Relaxed structures: Fm-3m Rh(100) on Pmc21 AlGaN2(010) [wurtzite (10-10)]

7 cells of Rh(100) on 3 of AlGaN2(010), with [01-3] along [10-1]; the film is strained by −0.1% and −4.8% in the plane and +2.1% along its normal. The learned potential PET-MAD placed the film on the substrate, for up to three pairs of terminations. DFT then relaxed up to 6 Å on each side of the interface, with the rest of the substrate held and the rest of the film rigid, and the same atoms of each slab alone.

The interface (Al24Ga24N48Rh49), relaxed in r2SCAN+rVV10:
145
Lattice="3.1415 5.0877 0 -6.2829 5.0877 0 0 0 48" pbc="T T F"
N 0 1.965 7.32
N -3.141 7.053 7.32
N 0 7.053 7.32
Ga 0 0.17 7.534
Ga -3.142 5.258 7.534
Ga 0 5.258 7.534
Al -1.57 2.531 8.082
Al -4.711 7.619 8.082
Al -1.57 7.619 8.082
N -4.712 4.422 8.189
N -1.57 4.422 8.189
N 1.571 4.422 8.189
N -1.571 1.895 9.924
N -4.713 6.983 9.924
N -1.571 6.983 9.924
Al -4.712 5.1 10.008
Al -1.571 5.1 10.008
Al 1.571 5.1 10.008
N -3.142 4.499 10.834
N 0 4.499 10.834
N -3.142 9.587 10.834
Ga -0.001 2.53 10.852
Ga -3.142 7.618 10.852
Ga -0.001 7.618 10.852
Ga 0 0.002 12.691
N 0 1.963 12.721
Ga -3.142 5.09 12.691
Ga 0 5.09 12.691
N -3.142 7.051 12.721
N 0 7.051 12.721
Al -1.571 2.544 13.593
Al 1.571 2.544 13.593
N -4.712 4.433 13.63
N -1.571 4.433 13.63
N 1.571 4.433 13.63
Al -1.571 7.632 13.593
N -1.571 1.889 15.358
Al -4.712 5.088 15.395
Al -1.571 5.088 15.395
Al 1.571 5.088 15.395
N -4.712 6.976 15.358
N -1.571 6.976 15.358
Ga -3.142 2.546 16.296
Ga 0 2.546 16.296
N -3.142 4.507 16.267
N 0 4.507 16.267
Ga -3.142 7.634 16.296
N -3.142 9.595 16.267
Ga 0 0.002 18.127
Ga -3.142 5.09 18.127
Ga 0 5.09 18.127
N 0 1.963 18.156
N -3.142 7.051 18.156
N 0 7.051 18.156
Al -1.571 2.544 19.028
Al 1.571 2.544 19.028
Al -1.571 7.632 19.028
N -4.712 4.433 19.065
N -1.571 4.433 19.065
N 1.571 4.433 19.065
N -1.571 1.889 20.793
Al -4.712 5.088 20.83
Al -1.571 5.088 20.83
Al 1.571 5.088 20.83
N -4.712 6.976 20.793
N -1.571 6.976 20.793
Ga -3.142 2.546 21.731
Ga 0 2.546 21.731
N -3.142 4.507 21.702
N 0 4.507 21.702
Ga -3.142 7.634 21.731
N -3.142 9.595 21.702
N -0.003 1.959 23.578
Ga -6.275 5.087 23.567
Ga -3.14 5.091 23.56
Ga -0.001 5.084 23.569
N -3.143 7.047 23.574
N -0.004 7.041 23.577
Al -1.577 2.542 24.436
Al -4.712 7.628 24.44
Al -1.575 7.634 24.433
N -4.696 4.428 24.511
N -1.581 4.427 24.511
N 1.577 4.428 24.498
N -1.589 1.869 26.191
N -4.731 6.928 26.177
N -1.592 6.95 26.176
Al -4.699 5.048 26.31
Al -1.579 5.077 26.296
Al 1.589 5.068 26.285
Ga -0.013 2.527 27.14
N 0.005 4.487 27.081
N -3.129 9.502 27.081
Ga -0.033 7.516 27.16
Ga -3.174 7.553 27.177
N -3.115 4.522 27.272
Rh -0.076 5.059 29.081
Rh -3.686 5.777 29.06
Rh -2.831 9.422 29.134
Rh -2.339 3.619 29.182
Rh -1.002 1.433 29.273
Rh 1.246 2.856 29.333
Rh -1.458 7.219 29.286
Rh -0.578 3.231 31.117
Rh -4.157 3.951 31.104
Rh 1.686 4.685 31.133
Rh -1.897 5.408 31.125
Rh -5.485 6.125 31.104
Rh 0.337 6.866 31.127
Rh -3.247 7.575 31.134
Rh -0.112 5.04 33.04
Rh -3.707 5.767 33.05
Rh -2.796 9.41 33.043
Rh -1.011 1.413 33.059
Rh 1.241 2.861 33.068
Rh -2.351 3.595 33.067
Rh -1.456 7.224 33.06
Rh -0.557 3.228 34.996
Rh -4.147 3.955 34.996
Rh 1.687 4.682 34.996
Rh -1.903 5.409 34.996
Rh -5.494 6.136 34.996
Rh 0.341 6.862 34.996
Rh -3.25 7.589 34.996
Rh -1.005 1.413 36.929
Rh 1.239 2.867 36.929
Rh -2.351 3.594 36.929
Rh -0.107 5.047 36.929
Rh -3.698 5.774 36.929
Rh -1.454 7.228 36.929
Rh -2.8 9.408 36.929
Rh -0.556 3.228 38.854
Rh -4.146 3.955 38.854
Rh 1.688 4.682 38.854
Rh -1.903 5.409 38.854
Rh -5.493 6.136 38.854
Rh 0.341 6.862 38.854
Rh -3.249 7.589 38.854
Rh -1.002 1.413 40.73
Rh 1.242 2.866 40.73
Rh -2.349 3.593 40.73
Rh -0.105 5.047 40.73
Rh -3.695 5.774 40.73
Rh -1.451 7.227 40.73
Rh -2.797 9.408 40.73

The strained slab of Fm-3m Rh(100) alone (Rh49), relaxed in r2SCAN+rVV10:
49
Lattice="3.1415 5.0877 0 -6.2829 5.0877 0 0 0 25.6" pbc="T T F"
Rh -1 1.407 7.066
Rh 1.242 2.859 7.066
Rh -2.346 3.586 7.066
Rh -0.103 5.04 7.066
Rh -3.693 5.767 7.065
Rh -1.447 7.221 7.066
Rh -2.797 9.4 7.066
Rh -0.554 3.222 8.944
Rh -4.145 3.948 8.942
Rh 1.69 4.675 8.942
Rh -1.901 5.402 8.942
Rh -5.491 6.129 8.942
Rh 0.343 6.855 8.943
Rh -3.247 7.582 8.942
Rh -1.004 1.405 10.869
Rh 1.24 2.858 10.87
Rh -2.351 3.585 10.869
Rh -0.106 5.039 10.869
Rh -3.697 5.765 10.869
Rh -1.452 7.22 10.869
Rh -2.799 9.399 10.869
Rh -0.555 3.222 12.801
Rh -4.145 3.949 12.801
Rh 1.689 4.675 12.801
Rh -1.901 5.402 12.801
Rh -5.491 6.129 12.801
Rh 0.343 6.856 12.801
Rh -3.247 7.583 12.801
Rh -1.003 1.406 14.734
Rh 1.241 2.86 14.734
Rh -2.349 3.587 14.734
Rh -0.105 5.041 14.734
Rh -3.695 5.767 14.734
Rh -1.452 7.221 14.734
Rh -2.798 9.402 14.734
Rh -0.554 3.222 16.659
Rh -4.144 3.949 16.659
Rh 1.69 4.675 16.659
Rh -1.9 5.402 16.659
Rh -5.491 6.129 16.659
Rh 0.344 6.856 16.659
Rh -3.247 7.583 16.659
Rh -1 1.406 18.535
Rh 1.244 2.86 18.535
Rh -2.346 3.586 18.535
Rh -0.102 5.04 18.535
Rh -3.693 5.767 18.535
Rh -1.449 7.22 18.535
Rh -2.795 9.401 18.535
